Relaxed surfaces of CdSnAsP (I212121)

Miller indices refer to the conventional cell with roughly a = 6.1 Å, b = 6.1 Å, c = 12.0 Å. A slab's termination, or an adsorbate's site, needn't be the most stable one. Unless it was free, the lattice is the bulk crystal's, which may come from another functional.

A (001) slab (12 As, 12 Cd, 12 P and 12 Sn atoms), relaxed in r2SCAN+rVV10:
48
Lattice="6.0395 0 0 0 11.9332 0 0 0 32.0504" pbc="T T F"
As 0.607 2.129 7.104
As 2.455 3.779 7.095
Sn 4.545 2.956 8.602
Cd 1.19 0.386 8.943
Cd 1.824 5.507 8.935
Sn 3.809 9.631 8.855
P 3.167 7.428 9.98
P 5.947 10.416 10.089
P 3.216 1.404 10.158
P 5.883 4.487 10.165
Cd 1.558 2.972 11.425
Cd 1.533 8.894 11.403
Sn 4.557 6.034 11.609
Sn 4.616 11.913 11.674
As 3.039 4.481 13.049
As 0.089 1.523 13.102
As 0.043 7.525 13.092
As 3.03 10.387 13.061
Cd 4.559 2.998 14.625
Sn 1.541 5.973 14.559
Sn 1.571 11.925 14.585
Cd 4.551 8.98 14.684
P 3.023 1.492 16.025
P 0.11 4.469 16.009
P 2.982 7.458 16.025
P 0.11 10.448 16.042
Cd 4.551 5.936 17.366
Cd 4.559 11.918 17.426
Sn 1.571 2.992 17.465
Sn 1.541 8.943 17.491
As 0.089 1.461 18.948
As 3.03 4.53 18.989
As 0.043 7.392 18.958
As 3.039 10.435 19.001
Sn 4.616 3.004 20.377
Sn 4.557 8.883 20.441
Cd 1.558 0.012 20.625
Cd 1.533 6.022 20.647
P 3.216 1.579 21.892
P 5.883 10.429 21.885
P 5.947 4.501 21.961
P 3.167 7.488 22.07
Cd 1.19 2.598 23.107
Cd 1.824 9.41 23.115
Sn 3.809 5.286 23.196
Sn 4.545 0.027 23.449
As 0.607 0.854 24.946
As 2.455 11.138 24.955

A (001) slab (12 As, 12 Cd, 12 P and 12 Sn atoms), relaxed in r2SCAN+rVV10 with the first 28 atoms held:
48
Lattice="6.0395 0 0 0 11.9332 0 0 0 31.9569" pbc="T T F"
As 0 1.504 11.499
As 3.02 4.463 11.499
As 0 7.471 11.499
As 3.02 10.429 11.499
Sn 1.51 0 12.987
Sn 1.51 5.967 12.987
Cd 4.53 2.983 13.08
Cd 4.53 8.95 13.08
P 2.946 1.492 14.444
P 0.073 4.475 14.444
P 2.946 7.458 14.444
P 0.073 10.442 14.444
Cd 4.53 0 15.807
Cd 4.53 5.967 15.807
Sn 1.51 2.983 15.901
Sn 1.51 8.95 15.901
As 0 1.479 17.389
As 3.02 4.487 17.389
As 0 7.446 17.389
As 3.02 10.454 17.389
Sn 4.53 2.983 18.877
Sn 4.53 8.95 18.877
Cd 1.51 0 18.97
Cd 1.51 5.967 18.97
P 3.093 1.492 20.334
P 5.966 4.475 20.334
P 3.093 7.458 20.334
P 5.966 10.442 20.334
Cd 1.507 0.002 8.11
Cd 1.509 5.97 8.108
P 3.279 1.648 8.498
P 5.778 4.323 8.495
P 3.28 7.615 8.498
P 5.777 10.288 8.498
Cd 1.507 2.986 9.838
Cd 1.509 8.951 9.839
Sn 4.528 0.001 9.948
Sn 4.529 5.967 9.948
Cd 1.714 3.26 21.646
Sn 4.705 6.105 21.815
Cd 1.624 9.079 21.82
Sn 4.404 11.84 21.82
Sn 0.694 0.942 23.04
As 3.616 4.224 23.32
As 0.358 7.278 23.363
As 2.542 11.008 23.506
As 5.664 3.219 24.183
Sn 1.36 5.316 24.767

A (110) slab (6 As, 6 Cd, 6 P and 6 Sn atoms), relaxed in r2SCAN+rVV10 with the first 8 atoms held:
24
Lattice="7.2604 0 0 -2.2967 6.8875 0 0 0 25.0519" pbc="T T F"
Cd 1.734 0.074 11.443
As 4.253 0.864 11.435
Sn 4.292 3.463 11.443
As -0.515 4.322 11.452
P 3.125 4.337 13.514
P 0.582 0.808 13.617
Cd 0.748 3.37 13.566
Sn 3.154 6.868 13.566
As 4.383 0.78 6.752
As -0.338 4.282 7.054
Cd 4.567 3.199 7.689
Sn -0.061 6.786 7.694
Cd 5.396 0.02 9.138
P 0.584 0.9 9.278
Sn 0.7 3.439 9.298
P 3.077 4.323 9.402
As 4.241 0.855 15.696
As -0.627 4.242 15.701
Sn -0.503 6.85 15.695
Cd 4.069 3.505 15.781
Sn 1.054 3.233 17.376
Cd 3.479 6.497 17.431
P 0.788 0.78 17.858
P 3.184 4.094 18.152

A (013) slab (16 As, 16 Cd, 16 P and 16 Sn atoms), relaxed in r2SCAN+rVV10:
64
Lattice="5.9666 0 0 0 21.6115 0 0 0 27.5484" pbc="T T F"
As 3.554 20.864 7.691
P 1.675 5.136 7.785
P 4.437 16.377 8.065
Sn 0.746 7.503 8.154
As 4.703 11.86 8.368
Sn 3.059 18.432 8.487
Cd 0.646 3.013 8.621
Cd 3.362 14.088 8.765
As 1.747 0.512 8.862
P 4.443 7.566 9.286
Cd 3.244 9.935 9.358
Cd 5.649 20.577 9.48
Sn 3.161 5.423 9.785
P 1.163 18.537 10.053
Sn 5.822 16.402 10.196
As 4.556 3.239 10.329
As 1.378 14.32 10.489
Sn 5.807 12.201 10.68
Sn 2.946 1.267 11.086
P 1.403 10.218 11.135
Cd 0.018 8.047 11.353
P 4.433 20.966 11.679
As 1.546 5.892 11.824
Cd 2.871 18.947 11.989
As 4.343 16.785 12.309
Cd 5.957 3.854 12.488
Cd 2.806 14.656 12.705
P 4.384 12.609 12.779
P 1.467 1.828 13.059
Sn 2.875 10.621 13.161
As 4.409 8.504 13.429
Sn 5.954 21.454 13.619
Sn 2.971 6.395 13.93
As 1.426 19.345 14.119
Sn 5.858 17.228 14.387
P 4.451 4.41 14.489
Cd 5.789 13.193 14.843
P 1.401 15.24 14.769
Cd 2.974 2.384 15.06
As 1.36 11.064 15.239
Cd 5.854 8.902 15.559
As 4.529 0.345 15.724
P 1.449 6.883 15.869
Cd 3.002 19.802 16.196
P 4.387 17.631 16.413
Sn 5.929 4.97 16.463
Sn 2.824 15.648 16.869
As 4.361 13.529 17.06
As 1.572 2.998 17.22
Sn 2.838 11.447 17.353
P 4.147 9.311 17.495
Sn 0.178 0.814 17.764
Cd 2.666 7.272 18.068
Cd 0.261 17.914 18.19
P 1.459 20.283 18.262
As 4.73 5.726 18.687
Cd 0.379 13.761 18.783
Cd 3.63 3.224 18.928
Sn 0.075 9.417 19.061
As 1.72 15.989 19.181
Sn 3.729 20.346 19.394
P 1.453 11.471 19.483
P 4.659 1.101 19.763
As 0.571 6.985 19.857

A (011) slab (12 As, 12 Cd, 12 P and 12 Sn atoms), relaxed in r2SCAN+rVV10 with the first 22 atoms held:
48
Lattice="7.2604 0 0 2.357 10.8793 0 0 0 30.5032" pbc="T T F"
Cd 1.764 4.068 11.942
Cd 6.573 9.507 11.942
As 4.283 3.58 12.564
As 9.092 9.02 12.564
Cd 0.778 0.351 13.186
Cd 5.586 5.79 13.186
P 7.964 5.226 13.973
P 5.512 10.665 13.973
Sn 4.322 1.948 14.587
Sn 1.87 7.388 14.587
As 6.775 1.404 15.252
As 4.324 6.844 15.252
Sn 7.992 3.602 15.916
Sn 5.541 9.042 15.916
P 3.125 3.044 16.53
P 7.933 8.484 16.53
Cd 4.276 5.2 17.317
Cd 9.085 10.639 17.317
As 6.795 4.712 17.939
As 4.344 10.152 17.939
Cd 3.29 1.483 18.561
Cd 8.098 6.922 18.561
As 7.715 2.785 7.374
Cd 2.74 4.062 8.205
P 5.936 4.009 8.447
P 3.089 9.415 8.484
Cd 7.841 9.562 8.639
Sn 6.794 6.592 8.941
Sn 1.379 0.915 9.151
As 3.966 0.43 9.819
As 1.895 5.81 9.952
Sn 5.481 2.514 10.518
Sn 3.222 7.962 10.576
P 5.576 7.288 11.134
P 0.528 1.917 11.27
P 5.612 0.777 19.26
P 3.264 6.343 19.392
Sn 6.714 2.927 19.821
Sn 4.362 8.536 20.027
As 1.929 2.72 20.494
As 6.916 8.112 20.764
Sn 8.298 10.471 21.454
Sn 2.804 4.989 21.552
P 5.232 3.658 21.829
Cd 6.82 5.753 21.985
Cd 2.55 0.787 22.133
P 3.36 9.609 22.103
As 4.99 1.606 23.07

A (101) slab (12 As, 12 Cd, 12 P and 12 Sn atoms), relaxed in r2SCAN+rVV10:
48
Lattice="6.0395 0 0 0 13.2051 0 0 0 30.3484" pbc="T T F"
P 5.463 2.494 7.503
As 3.723 3.968 8.112
Cd 4.802 0.19 8.348
Cd 1.654 8.647 8.376
As 0.012 11.009 8.418
Sn 1.493 2.614 9.133
Sn 4.251 9.22 9.214
P 2.762 0.51 9.84
P 5.902 7.348 9.764
Sn 4.658 5.147 10.372
Sn 1.36 11.76 10.6
As 0.17 3.287 11.28
As 2.991 9.915 11.395
Cd 4.479 1.277 11.682
Cd 1.447 7.797 11.787
P 3.143 5.917 12.333
P 6.013 12.573 12.55
Cd 1.619 4.088 13.301
Cd 4.533 10.667 13.366
As 3.062 1.95 13.818
As 0.013 8.575 13.876
Sn 4.504 6.563 14.404
Sn 1.513 13.176 14.487
P 5.911 4.581 15.106
P 2.891 11.183 15.243
Sn 4.533 2.587 15.862
Sn 1.485 9.2 15.945
As 0.042 0.609 16.531
As 3.032 7.189 16.472
Cd 1.513 5.097 16.983
Cd 4.639 11.675 17.048
P 2.994 3.191 17.798
P 0.123 9.847 18.015
Cd 4.467 7.967 18.562
Cd 1.459 1.282 18.667
As 6.01 5.849 18.953
As 3.19 12.476 19.068
Sn 4.38 4.003 19.749
Sn 1.638 10.617 19.976
P 5.782 2.048 20.508
P 2.882 8.416 20.584
Sn 1.231 6.544 21.135
Sn 4.513 13.149 21.216
As 3.031 4.755 21.93
Cd 1.782 2.369 22
Cd 4.674 7.117 21.972
As 0.704 11.795 22.236
P 2.443 0.065 22.846

A (211) slab (8 As, 8 Cd, 8 P and 8 Sn atoms), relaxed in r2SCAN+rVV10 with the first 12 atoms held:
32
Lattice="7.2604 0 0 -0.2153 11.208 0 0 0 24.5017" pbc="T T F"
P 4.166 5.16 10.493
Cd 1.788 6.074 10.811
As 2.997 1.212 11.124
Cd 0.478 1.946 11.415
P 1.623 8.465 11.734
Sn 6.491 9.211 12.095
As 0.525 4.392 12.407
Sn 5.333 5.184 12.74
P 6.678 0.326 13.101
Cd 4.3 1.241 13.42
As 5.294 7.586 13.733
Cd 2.775 8.321 14.024
As 2.727 1.91 7.297
P 1.972 10.865 7.684
Sn 0.805 3.547 8.149
As 0.934 6.058 8.144
Cd 6.884 10.838 8.592
P 6.434 2.014 9.15
Cd 5.901 6.504 9.231
Sn 4.09 2.808 9.483
As 5.298 9.104 9.722
Sn 2.81 10.091 10.041
P 4.009 3.66 14.244
Sn 1.65 4.524 14.813
As 2.872 10.812 15.07
Sn 0.579 0.273 15.392
Cd 7.063 7.876 15.787
Cd 5.768 3.324 15.886
P 1.992 6.718 15.902
As 0.825 2.678 16.575
P 6.445 9.992 17.041
Sn 3.924 9.655 17.195

A (010) slab (8 As, 8 Cd, 8 P and 8 Sn atoms), relaxed in r2SCAN+rVV10:
32
Lattice="5.9666 0 0 0 11.7803 0 0 0 26.4591" pbc="T T F"
As 0.994 7.893 7.113
P 5.251 6.279 7.353
Sn 0.514 4.38 8.699
Sn 3.078 7.173 8.736
Cd 0.47 9.789 8.856
Cd 2.387 2.199 9.102
As 4.588 3.15 10.126
P 1.41 0.039 10.162
As 4.35 8.957 10.176
P 1.671 5.868 10.379
Cd 5.964 7.363 11.576
Sn 5.855 1.482 11.668
Sn 2.911 10.44 11.729
Cd 3.137 4.489 11.888
P 4.363 0.118 13.149
As 1.489 2.927 13.227
As 1.494 8.817 13.233
P 4.587 6.008 13.31
Cd 5.813 10.379 14.572
Sn 0.072 4.55 14.73
Sn 3.095 7.372 14.791
Cd 2.986 1.473 14.883
P 1.312 11.758 16.08
As 4.6 3.067 16.283
P 1.573 5.929 16.297
As 4.362 9.04 16.333
Cd 0.596 8.089 17.357
Cd 2.513 3.899 17.603
Sn 5.872 1.283 17.723
Sn 2.47 10.27 17.761
P 3.699 0.389 19.106
As 1.989 2.003 19.347

A (100) slab (8 As, 8 Cd, 8 P and 8 Sn atoms), relaxed in r2SCAN+rVV10:
32
Lattice="6.0395 0 0 0 11.7803 0 0 0 26.338" pbc="T T F"
P 5.591 0.88 7.238
As 3.888 2.487 7.221
Sn 1.601 1.652 8.729
Sn 4.996 4.516 8.728
Cd 4.824 10.9 8.867
Cd 1.01 6.524 9.074
As 5.981 8.801 10.013
P 3.179 5.723 10.131
P 2.816 11.705 10.165
As 0.152 2.972 10.445
Cd 4.511 1.297 11.57
Sn 4.457 7.325 11.611
Sn 1.424 10.248 11.661
Cd 1.656 4.555 11.854
As 2.922 8.75 13.134
P 0.072 0.023 13.167
As 3.117 2.86 13.204
P 5.968 5.913 13.171
Cd 4.384 10.445 14.484
Sn 1.583 1.435 14.727
Sn 4.616 4.358 14.677
Cd 1.528 7.187 14.768
As 5.888 8.862 15.893
P 3.223 5.815 16.173
P 2.861 11.613 16.207
As 0.059 2.911 16.325
Cd 5.03 0.633 17.264
Cd 1.216 5.01 17.471
Sn 4.438 7.542 17.609
Sn 1.043 10.406 17.61
P 0.449 6.77 19.1
As 2.152 8.378 19.117

A (102) slab (10 As, 10 Cd, 10 P and 10 Sn atoms), relaxed in r2SCAN+rVV10:
40
Lattice="6.0395 0 0 0 16.7683 0 0 0 22.9186" pbc="T T F"
As 0.115 3.287 6.834
P 0.19 15.635 7.02
P 5.915 7.278 7.113
As 0.08 11.417 7.12
Cd 5.025 1.019 7.555
Cd 4.804 13.685 7.701
Sn 4.792 5.143 7.798
Sn 4.798 9.345 7.876
As 2.893 1.048 9.17
Sn 1.372 15.676 9.188
Cd 1.228 3.13 9.303
Cd 1.386 7.149 9.259
P 2.866 13.607 9.336
Sn 1.424 11.553 9.37
P 2.936 5.126 9.464
As 2.842 9.351 9.494
Sn 4.353 1.016 11.334
Cd 4.492 13.551 11.319
As 5.982 15.729 11.421
P 5.836 3.076 11.459
As 5.982 7.192 11.498
P 6.012 11.461 11.459
Sn 4.353 5.137 11.584
Cd 4.492 9.37 11.6
As 2.842 13.57 13.425
P 2.936 1.027 13.454
Sn 1.424 11.368 13.549
Cd 1.228 3.023 13.616
P 2.866 9.314 13.583
As 2.893 5.105 13.749
Sn 1.372 7.245 13.73
Cd 1.386 15.772 13.66
Sn 4.798 13.577 15.042
Sn 4.792 1.01 15.121
Cd 4.804 9.236 15.217
Cd 5.025 5.134 15.364
As 0.08 11.504 15.798
P 5.915 15.643 15.806
P 0.19 7.287 15.899
As 0.115 2.866 16.085

A (103) slab (16 As, 16 Cd, 16 P and 16 Sn atoms), relaxed in r2SCAN+rVV10:
64
Lattice="6.0395 0 0 0 21.4285 0 0 0 27.5006" pbc="T T F"
P 2.182 0.547 7.722
As 0.198 16.152 7.732
As 3.022 5.036 7.942
Sn 5.255 13.658 8.1
Sn 1.691 2.87 8.498
P 3.264 9.274 8.492
P 0.65 20.594 8.502
Cd 1.798 7.232 8.88
Cd 4.472 17.518 8.868
Cd 4.488 0.422 9.054
As 2.926 13.672 9.292
Cd 1.902 11.152 9.408
As 5.691 2.675 10.004
Sn 1.478 15.765 9.994
Sn 4.41 4.913 10.166
P 5.895 6.918 10.491
P 2.815 17.831 10.636
Sn 4.422 8.978 10.676
Sn 1.441 20.021 10.852
As 5.958 11.077 11.128
As 3.136 0.466 11.406
Cd 4.414 13.207 11.497
Cd 1.441 2.44 12.007
P 6.022 15.2 11.959
P 2.978 4.495 12.23
Cd 1.389 6.497 12.519
Cd 4.541 17.223 12.482
As 2.961 8.599 12.833
As 6.03 19.35 12.931
Sn 1.416 10.649 13.242
P 2.9 12.72 13.511
Sn 4.487 21.366 13.535
P 5.92 1.978 13.99
Sn 1.467 14.76 13.965
Sn 4.436 4.049 14.259
As 3.01 16.777 14.569
As 5.981 6.099 14.667
Cd 4.409 8.201 14.981
Cd 1.522 18.904 15.019
P 5.998 10.203 15.27
Cd 4.461 12.259 15.494
P 3.003 20.927 15.542
Cd 1.394 1.491 16.004
As 0.116 14.233 16.095
As 2.939 3.622 16.372
Sn 4.461 16.105 16.649
Sn 1.403 5.721 16.825
P 5.834 18.295 16.865
P 2.875 7.78 17.01
Sn 1.39 9.785 17.335
As 2.671 12.024 17.497
Sn 4.497 20.362 17.507
Cd 4.922 3.547 18.092
As 5.946 1.026 18.208
Cd 1.468 14.276 18.447
Cd 4.818 7.466 18.621
Cd 1.453 18.609 18.632
P 0.244 5.424 19.008
Sn 4.711 11.828 19.003
P 3.67 15.533 18.999
Sn 2.235 1.04 19.401
As 0.002 9.662 19.558
P 5.202 14.151 19.779
As 3.218 19.975 19.768

A (012) slab (10 As, 10 Cd, 10 P and 10 Sn atoms), relaxed in r2SCAN+rVV10:
40
Lattice="5.9666 0 0 0 16.8724 0 0 0 22.9696" pbc="T T F"
P 1.511 8.385 6.921
As 1.709 12.631 6.898
As 1.475 4.247 7.034
P 1.562 0.222 7.234
Cd 0.303 10.537 7.61
Cd 0.434 14.787 7.569
Sn 0.347 6.468 7.783
Sn 0.216 2.191 7.903
Cd 2.778 8.592 9.183
Sn 2.803 12.669 9.221
P 4.337 10.641 9.302
As 4.371 14.787 9.258
Sn 2.918 0.055 9.367
Cd 2.809 4.265 9.424
As 4.337 6.418 9.437
P 4.312 2.181 9.503
Sn 5.807 10.638 11.361
P 1.399 12.654 11.384
Cd 5.89 14.749 11.397
As 1.391 0.106 11.485
As 1.403 8.542 11.485
Cd 5.89 2.335 11.572
P 1.399 4.429 11.586
Sn 5.807 6.446 11.609
As 4.337 10.665 13.532
Cd 2.809 12.819 13.545
P 4.312 14.903 13.466
Sn 2.918 0.156 13.602
As 4.371 2.296 13.712
Sn 2.803 4.415 13.749
P 4.337 6.443 13.667
Cd 2.778 8.492 13.787
Sn 0.216 14.893 15.066
Sn 0.347 10.616 15.187
Cd 0.434 2.296 15.4
Cd 0.303 6.547 15.359
P 1.562 16.861 15.736
As 1.475 12.837 15.936
P 1.511 8.698 16.049
As 1.709 4.453 16.071

A (121) slab (8 As, 8 Cd, 8 P and 8 Sn atoms), relaxed in r2SCAN+rVV10 with the first 12 atoms held:
32
Lattice="7.2604 0 0 0.155 11.1306 0 0 0 24.4904" pbc="T T F"
As 1.956 6.758 10.404
Cd 6.698 6.031 10.713
P 0.829 10.761 11.002
Cd 5.711 9.887 11.419
As 6.745 3.594 11.728
Sn 4.292 2.797 12.047
P 5.546 7.538 12.443
Sn 3.154 6.754 12.711
As 4.253 0.391 13.03
Cd 1.889 10.794 13.34
P 3.125 4.394 13.629
Cd 0.748 3.52 14.045
P 0.519 9.866 7.318
As 7.21 1.063 7.486
Sn 5.841 8.387 8.075
P 5.975 5.968 8.152
Cd 4.819 1.365 8.526
Cd 3.755 5.339 9.131
As 4.259 10.044 9.12
Sn 1.862 9.188 9.425
P 3.163 2.864 9.736
Sn 0.709 1.905 9.959
As 1.767 8.319 14.243
Sn 6.628 7.373 14.785
P 0.642 1.133 15.05
Sn 5.482 0.454 15.376
Cd 4.716 4.023 15.659
Cd 3.592 8.682 15.913
As 7.011 5.135 15.98
P 5.889 9.23 16.429
As 4.245 1.904 17.165
Sn 1.613 2.142 17.177
